Relaxed surfaces of SiSSc2 (I41/amd)

Miller indices refer to the conventional cell with roughly a = 5.3 Å, c = 10.7 Å. A slab's termination, or an adsorbate's site, needn't be the most stable one. Unless it was free, the lattice is the bulk crystal's, which may come from another functional.

A (001) slab (6 S, 12 Sc and 6 Si atoms), relaxed in r2SCAN:
24
Lattice="5.3531 0 0 0 5.3531 0 0 0 28.3079" pbc="T T F"
Si 0 0 7.316
S 2.677 2.677 7.436
Sc 0 2.677 7.545
Sc 2.677 0 7.571
Sc 0 0 10.115
S 2.677 0 10.131
Sc 2.677 2.677 10.122
Si 0 2.677 10.173
S 0 0 12.799
Sc 2.677 0 12.819
Sc 0 2.677 12.842
Si 2.677 2.677 12.807
Sc 0 0 15.466
Si 2.677 0 15.501
S 0 2.677 15.509
Sc 2.677 2.677 15.489
Si 0 0 18.135
Sc 2.677 0 18.186
Sc 0 2.677 18.193
S 2.677 2.677 18.177
Sc 2.677 2.677 20.737
Sc 0 0 20.763
S 2.677 0 20.872
Si 0 2.677 20.992
